Relaxed surfaces of Hf2InP (P63/mmc)

Miller indices refer to the conventional cell with roughly a = 3.6 Å, c = 15.0 Å. A slab's termination, or an adsorbate's site, needn't be the most stable one. Unless it was free, the lattice is the bulk crystal's, which may come from another functional.

A (10-10) slab (16 Hf, 8 In and 8 P atoms), relaxed in r2SCAN:
32
Lattice="3.5534 0 0 0 15.0406 0 0 0 28.335" pbc="T T F"
In 1.777 11.28 7.992
Hf 0 8.967 8.857
Hf 0 13.594 8.857
P 1.777 0.287 9.297
P 1.777 7.234 9.297
Hf 0 1.482 10.632
Hf 0 6.038 10.632
In 0 11.28 10.815
Hf 1.777 8.858 11.483
Hf 1.777 13.702 11.483
In 1.777 3.76 11.563
P 0 0.026 12.657
P 0 7.494 12.657
In 1.777 11.28 13.552
Hf 1.777 1.49 13.686
Hf 1.777 6.03 13.686
Hf 0 9.01 14.649
Hf 0 13.551 14.649
In 0 3.76 14.783
P 1.777 7.546 15.679
P 1.777 15.014 15.679
In 0 11.28 16.772
Hf 0 1.338 16.852
Hf 0 6.182 16.852
In 1.777 3.76 17.52
Hf 1.777 9.002 17.703
Hf 1.777 13.559 17.703
P 0 7.807 19.038
P 0 14.754 19.038
Hf 1.777 1.446 19.478
Hf 1.777 6.074 19.478
In 0 3.76 20.343

A (10-11) slab (16 Hf, 8 In and 8 P atoms), relaxed in r2SCAN with the first 13 atoms held:
32
Lattice="3.5534 0 0 1.7767 15.3522 0 0 0 28.105" pbc="T T F"
P 3.553 13.502 11.812
In 1.777 9.612 12.063
Hf 3.553 7.149 12.606
Hf 1.777 14.723 13.108
P 1.777 5.517 13.319
Hf 3.553 11.664 13.53
Hf 3.553 3.885 14.032
In 1.777 1.422 14.575
P 1.777 12.885 14.827
In 3.553 8.995 15.078
Hf 1.777 6.532 15.621
Hf 3.553 14.106 16.123
P 3.553 4.9 16.334
Hf 3.553 12.785 7.995
P 1.777 14.432 8.605
In 3.553 10.017 9.238
Hf 1.777 7.648 9.877
P 3.553 5.919 10.095
Hf 3.553 15.344 10.135
Hf 1.777 12.357 10.39
Hf 1.777 4.449 11.081
In 3.553 2.032 11.524
Hf 1.777 11.101 16.575
Hf 1.777 3.376 17.235
In 3.553 0.923 17.337
In 1.777 8.484 17.972
P 3.553 12.122 18.036
Hf 3.553 5.985 18.565
Hf 1.777 13.689 18.812
P 1.777 4.587 19.688
Hf 3.553 2.801 19.769
In 1.777 0.391 20.142

A (20-21) slab (28 Hf, 14 In and 14 P atoms), relaxed in r2SCAN with the first 24 atoms held:
56
Lattice="3.5534 0 0 1.7767 30.2382 0 0 0 27.7762" pbc="T T F"
Hf 1.777 12.992 11.816
In 3.553 25.767 12.092
P 3.553 6.855 12.22
In 1.777 18.181 12.347
Hf 1.777 0.718 12.623
Hf 1.777 23.37 12.878
P 3.553 14.336 12.985
Hf 1.777 5.302 13.092
Hf 1.777 27.955 13.347
In 1.777 10.491 13.623
P 3.553 21.817 13.75
In 3.553 2.906 13.878
Hf 1.777 15.68 14.154
Hf 3.553 8.095 14.409
P 3.553 29.299 14.516
Hf 1.777 20.265 14.622
Hf 3.553 12.679 14.878
In 1.777 25.454 15.153
P 1.777 6.542 15.281
In 3.553 17.868 15.408
Hf 3.553 0.405 15.684
Hf 3.553 23.057 15.939
P 1.777 14.023 16.046
Hf 3.553 4.989 16.153
In 1.777 11.035 8.001
Hf 3.553 8.651 8.591
P 1.777 6.885 8.847
Hf 3.553 13.219 9.137
In 1.777 26.005 9.367
P 1.777 14.874 9.764
Hf 3.553 5.589 10.084
Hf 3.553 23.623 10.116
P 1.777 21.907 10.488
Hf 3.553 28.211 10.536
In 3.553 10.731 10.818
In 1.777 3.148 10.9
Hf 1.777 8.297 11.189
Hf 3.553 15.994 11.156
P 1.777 29.792 11.262
Hf 3.553 20.548 11.647
Hf 3.553 27.644 16.349
In 1.777 2.618 16.705
In 3.553 10.164 16.719
P 1.777 21.694 17.052
Hf 1.777 7.798 17.417
Hf 3.553 15.288 17.364
Hf 3.553 19.993 17.412
P 1.777 28.763 17.744
Hf 1.777 12.342 17.883
In 1.777 17.719 18.287
Hf 1.777 0.166 18.397
P 3.553 6.422 18.543
Hf 1.777 4.69 18.855
P 3.553 13.386 19.328
In 3.553 2.334 19.54
Hf 1.777 15.076 19.784

A (10-12) slab (16 Hf, 8 In and 8 P atoms), relaxed in r2SCAN:
32
Lattice="3.5534 0 0 0 16.2511 0 0 0 26.5458" pbc="T T F"
Hf 0 11.445 7.931
P 0 4.365 8.656
In 0 8.542 8.733
Hf 1.777 6.119 8.848
P 1.777 12.961 8.774
Hf 1.777 2.797 9.494
In 0 0.231 9.589
Hf 1.777 10.645 10.239
Hf 0 13.63 10.429
Hf 0 5.175 11.285
In 1.777 7.73 11.45
P 0 11.538 11.829
P 1.777 3.477 11.871
Hf 0 1.73 12.277
In 1.777 15.46 12.3
Hf 0 9.463 13.262
Hf 1.777 12.551 13.284
In 0 6.553 14.246
Hf 1.777 4.032 14.269
P 0 2.285 14.675
P 1.777 10.475 14.716
In 0 14.284 15.096
Hf 1.777 0.587 15.26
Hf 1.777 8.383 16.117
Hf 0 11.368 16.307
In 1.777 5.531 16.957
Hf 0 2.966 17.052
Hf 0 15.894 17.698
P 0 9.052 17.772
In 1.777 13.471 17.812
P 1.777 1.398 17.89
Hf 1.777 10.569 18.615
